Relaxed surfaces of C9Ti12Pt2Au4 (C2/m)

Miller indices refer to the conventional cell with roughly a = 5.3 Å, b = 9.2 Å, c = 13.8 Å, beta = 90.0°. A slab's termination, or an adsorbate's site, needn't be the most stable one. Unless it was free, the lattice is the bulk crystal's, which may come from another functional.

A (001) slab with F added as an adsorbate (Au12C27FPt6Ti36), relaxed in r2SCAN with the first 45 atoms held:
82
Lattice="7.9936 4.6154 0 -7.9936 4.6154 0 0 0 26.2305" pbc="T T F"
Au 0.897 1.538 6.143
Au -1.767 3.077 6.143
Au 3.562 3.077 6.143
Au -1.767 6.153 6.143
Au 3.562 6.153 6.143
Au 0.897 7.693 6.143
Pt -4.433 4.615 6.347
Pt 0.896 4.615 6.347
Pt 6.225 4.615 6.347
Ti -5.299 3.115 8.253
Ti 0.03 3.115 8.253
Ti 5.359 3.115 8.253
Ti -2.7 4.615 8.253
Ti 2.629 4.615 8.253
Ti 7.958 4.615 8.253
Ti -5.299 6.116 8.253
Ti 0.03 6.116 8.253
Ti 5.359 6.116 8.253
C -0.88 1.538 9.321
C -3.545 3.077 9.321
C 1.784 3.077 9.321
C -6.209 4.615 9.319
C -0.88 4.615 9.319
C 4.449 4.615 9.319
C -3.545 6.154 9.321
C 1.784 6.154 9.321
C -0.88 7.692 9.321
Ti 0.895 1.539 10.664
Ti -1.769 3.076 10.664
Ti 3.56 3.076 10.664
Ti -4.432 4.615 10.68
Ti 0.897 4.615 10.68
Ti 6.226 4.615 10.68
Ti -1.769 6.155 10.664
Ti 3.56 6.155 10.664
Ti 0.895 7.691 10.664
C -2.657 1.54 11.865
C -5.321 3.075 11.865
C 0.008 3.075 11.865
C -7.986 4.615 11.865
C -2.657 4.615 11.865
C 2.672 4.615 11.865
C -5.321 6.155 11.865
C 0.008 6.155 11.865
C -2.657 7.691 11.865
Ti -6.211 4.615 13.046
Ti -0.88 1.536 13.072
Ti -3.547 3.075 13.072
Ti 1.787 3.074 13.072
Ti -0.882 4.615 13.051
Ti 4.447 4.615 13.054
Ti -3.547 6.156 13.072
Ti 1.787 6.156 13.072
Ti -0.88 7.694 13.072
C 0.894 1.541 14.405
C -1.769 3.075 14.413
C 3.561 3.077 14.413
C -4.429 4.615 14.406
C 0.897 4.615 14.414
C 6.225 4.615 14.415
C -1.769 6.155 14.412
C 3.561 6.154 14.413
C 0.894 7.689 14.405
Ti -5.36 3.143 15.494
Ti -0.014 3.114 15.48
Ti 5.314 3.116 15.478
Ti -7.91 4.615 15.495
Ti -2.613 4.615 15.479
Ti 2.719 4.615 15.478
Ti -5.359 6.088 15.495
Ti -0.014 6.115 15.479
Ti 5.315 6.113 15.478
Pt -6.205 4.608 17.419
Pt -0.88 4.615 17.402
Pt 4.449 4.615 17.41
Au -0.898 1.54 17.58
Au -3.534 3.06 17.581
Au 1.791 3.094 17.58
Au 1.793 6.136 17.581
Au -3.532 6.166 17.58
Au -0.897 7.687 17.58
F -6.203 4.607 19.451

A (001) slab with F added as an adsorbate (Au12C27FPt6Ti36), relaxed in r2SCAN with the first 45 atoms held:
82
Lattice="7.9936 4.6154 0 -7.9936 4.6154 0 0 0 26.2305" pbc="T T F"
Au 0.897 1.538 6.143
Au -1.767 3.077 6.143
Au 3.562 3.077 6.143
Au -1.767 6.153 6.143
Au 3.562 6.153 6.143
Au 0.897 7.693 6.143
Pt -4.433 4.615 6.347
Pt 0.896 4.615 6.347
Pt 6.225 4.615 6.347
Ti -5.299 3.115 8.253
Ti 0.03 3.115 8.253
Ti 5.359 3.115 8.253
Ti -2.7 4.615 8.253
Ti 2.629 4.615 8.253
Ti 7.958 4.615 8.253
Ti -5.299 6.116 8.253
Ti 0.03 6.116 8.253
Ti 5.359 6.116 8.253
C -0.88 1.538 9.321
C -3.545 3.077 9.321
C 1.784 3.077 9.321
C -6.209 4.615 9.319
C -0.88 4.615 9.319
C 4.449 4.615 9.319
C -3.545 6.154 9.321
C 1.784 6.154 9.321
C -0.88 7.692 9.321
Ti 0.895 1.539 10.664
Ti -1.769 3.076 10.664
Ti 3.56 3.076 10.664
Ti -4.432 4.615 10.68
Ti 0.897 4.615 10.68
Ti 6.226 4.615 10.68
Ti -1.769 6.155 10.664
Ti 3.56 6.155 10.664
Ti 0.895 7.691 10.664
C -2.657 1.54 11.865
C -5.321 3.075 11.865
C 0.008 3.075 11.865
C -7.986 4.615 11.865
C -2.657 4.615 11.865
C 2.672 4.615 11.865
C -5.321 6.155 11.865
C 0.008 6.155 11.865
C -2.657 7.691 11.865
Ti -0.88 1.54 13.073
Ti -3.542 3.076 13.071
Ti 1.784 3.073 13.071
Ti -6.212 4.618 13.056
Ti -0.884 4.613 13.056
Ti 4.45 4.615 13.055
Ti -3.544 6.155 13.061
Ti 1.785 6.155 13.069
Ti -0.881 7.693 13.071
C 0.897 1.538 14.414
C -1.769 3.078 14.414
C 3.559 3.077 14.402
C -4.433 4.613 14.404
C 0.897 4.614 14.414
C 6.225 4.614 14.415
C -1.767 6.155 14.402
C 3.561 6.155 14.413
C 0.895 7.692 14.413
Ti -5.346 3.117 15.482
Ti -0.015 3.115 15.483
Ti 5.3 3.089 15.486
Ti -7.942 4.616 15.482
Ti -2.629 4.643 15.488
Ti 2.719 4.617 15.482
Ti -5.311 6.115 15.488
Ti -0.015 6.113 15.482
Ti 5.315 6.115 15.482
Pt -6.216 4.62 17.398
Pt -0.883 4.606 17.398
Pt 4.458 4.617 17.397
Au -0.88 1.538 17.593
Au -3.539 3.084 17.578
Au 1.785 3.068 17.578
Au -3.542 6.16 17.589
Au 1.784 6.153 17.58
Au -0.888 7.696 17.577
F -3.51 6.249 19.658
